Relaxed structures: Hg0.4375Zn0.5625S0.4375Se0.5625/ZnS0.125Se0.875 on GaAs(110)

Each layer is strained to the substrate's lattice, and an alloy is one quasirandom cell.

Bulk Hg0.4375Zn0.5625S0.4375Se0.5625, strained in its (110) plane (7 Hg, 7 S, 9 Se and 9 Zn atoms), relaxed in r2SCAN+rVV10:
32
Lattice="7.9917 0 0 0 11.302 0 0 0 8.2496" pbc="T T T"
Hg 3.993 0.018 0.947
Se 6.023 4.038 0.94
Hg 3.866 5.528 0.941
S 1.862 9.887 0.904
Zn 0.054 0.062 0.992
S 1.914 3.908 1.034
S 6.165 10.011 1.048
Hg 0.061 5.703 1.062
S 0.163 1.228 3.079
Zn 1.903 2.767 3.059
Hg 6.065 8.546 3.121
Hg 1.985 8.668 3.146
Se 3.856 1.363 3.192
Hg 6.103 2.734 3.23
Se 3.982 6.941 3.172
S 0.055 6.963 3.227
Se 1.94 4.125 5.142
Zn 0.047 5.648 5.112
Zn 3.86 0.031 5.19
Zn 0.099 0.152 5.183
Zn 3.915 5.569 5.181
Se 6.003 10.191 5.157
Se 6.019 4.312 5.325
S 1.954 10.033 5.304
Se 3.988 1.536 7.075
Se 0.155 7.066 7.083
Se 3.837 7.107 7.09
S 0.035 1.365 7.218
Zn 6.132 2.718 7.18
Zn 1.894 2.791 7.246
Hg 6.01 8.559 7.223
Zn 1.963 8.659 7.188

A superlattice of the two layers (14 Hg, 18 S, 46 Se and 50 Zn atoms), relaxed in r2SCAN:
128
Lattice="7.9917 0 0 0 11.302 0 0 0 32.2982" pbc="T T T"
S 6.15 9.856 0.917
Hg 4.012 11.241 0.945
Se 6.008 4.036 0.973
Hg 3.88 5.562 0.994
S 1.868 9.824 0.966
S 1.934 3.937 1.067
Hg 0.051 5.692 1.1
Zn 0.032 11.251 1.072
S 0.146 1.176 3.111
Zn 1.898 2.717 3.052
Hg 6.055 8.516 3.083
Se 3.846 1.294 3.191
Hg 6.081 2.681 3.233
Se 3.975 6.921 3.246
Hg 1.977 8.629 3.215
S 0.044 6.936 3.279
Se 1.934 4.074 5.148
Se 5.997 10.141 5.144
Zn 0.089 0.107 5.22
Zn 3.908 5.522 5.227
Zn 0.04 5.603 5.151
Zn 3.859 11.299 5.222
Se 6.011 4.262 5.334
S 1.949 10.001 5.359
Se 3.979 1.493 7.113
Se 0.15 7.012 7.131
Se 3.831 7.058 7.136
S 0.019 1.331 7.243
Zn 6.118 2.687 7.192
Hg 6.007 8.513 7.216
Zn 1.956 8.611 7.233
Zn 1.881 2.753 7.254
Se 6.014 3.991 9.219
Hg 3.861 5.485 9.244
S 1.851 9.859 9.183
Zn 0.034 0.025 9.259
S 1.91 3.864 9.298
S 6.151 9.97 9.3
Hg 3.986 11.289 9.254
Hg 0.051 5.655 9.372
Zn 1.896 2.712 11.31
S 0.156 1.175 11.354
Hg 6.057 8.527 11.385
Hg 1.977 8.648 11.421
Se 3.841 1.303 11.521
Hg 6.089 2.665 11.497
S 0.044 6.941 11.522
Se 3.973 6.926 11.459
Se 1.937 4.106 13.356
Zn 0.031 5.626 13.409
Se 5.998 10.147 13.447
Zn 0.088 0.116 13.471
Zn 3.913 5.542 13.458
Zn 3.862 0.004 13.556
Se 6.003 4.276 13.569
S 1.948 9.992 13.596
Zn 1.918 2.792 15.438
Se 0.128 6.987 15.426
Se 3.837 6.982 15.432
Zn 1.972 8.564 15.435
S 0.007 1.433 15.452
Se 3.986 1.466 15.494
Zn 6.074 2.78 15.492
Hg 5.982 8.491 15.491
Zn 0.024 5.638 17.449
Zn 3.969 5.603 17.447
Se 1.974 9.968 17.441
Zn 3.969 0.075 17.501
Zn 0.027 0.174 17.464
Se 1.976 4.185 17.466
Se 6.013 4.233 17.462
Se 6.017 10.065 17.609
S 0.02 1.486 19.437
Se 0.018 7.081 19.42
Se 3.992 7.08 19.405
Zn 2.002 8.512 19.406
Se 3.982 1.503 19.477
Zn 6.066 2.814 19.457
Zn 1.932 2.862 19.528
Zn 6.006 8.49 19.471
Zn 0.009 0.085 21.33
Zn 4.007 0.033 21.413
S 1.993 4.28 21.41
Se 6.008 4.288 21.401
Zn 0.07 5.64 21.4
Zn 3.934 5.633 21.384
Se 1.996 9.946 21.384
Se 6.016 9.946 21.429
Zn 2.001 2.918 23.331
Se 0.026 1.468 23.365
Se 3.994 1.484 23.37
Zn 6.014 2.862 23.379
Se 0.021 7.097 23.366
Se 3.996 7.096 23.366
Zn 2 8.53 23.381
Zn 6.015 8.512 23.4
Zn 4.001 0.054 25.347
Zn 0.026 5.681 25.347
Zn 0.023 0.112 25.42
Se 2.003 4.257 25.385
Se 6.022 4.27 25.365
Zn 4.006 5.663 25.351
Se 1.999 9.955 25.366
Se 6.02 9.956 25.384
S 0.028 1.487 27.347
Se 4.002 1.502 27.306
Zn 6.077 2.824 27.337
Se 0.025 7.086 27.334
Se 4.002 7.069 27.343
Zn 2.02 8.495 27.325
Zn 1.952 2.87 27.425
Zn 6.005 8.485 27.35
Zn 4.001 0.024 29.229
Zn 0.013 0.083 29.234
Se 6.016 4.271 29.308
Zn 0.081 5.612 29.285
Zn 3.929 5.613 29.32
Se 1.994 9.953 29.282
Se 6.014 9.954 29.293
S 1.991 4.248 29.357
Se 3.973 1.504 31.149
Zn 6.041 2.769 31.229
Se 0.026 7.124 31.205
Se 3.979 7.179 31.221
Se 0.029 1.364 31.321
Zn 1.955 2.876 31.296
Zn 6.03 8.54 31.296
Zn 1.97 8.576 31.305
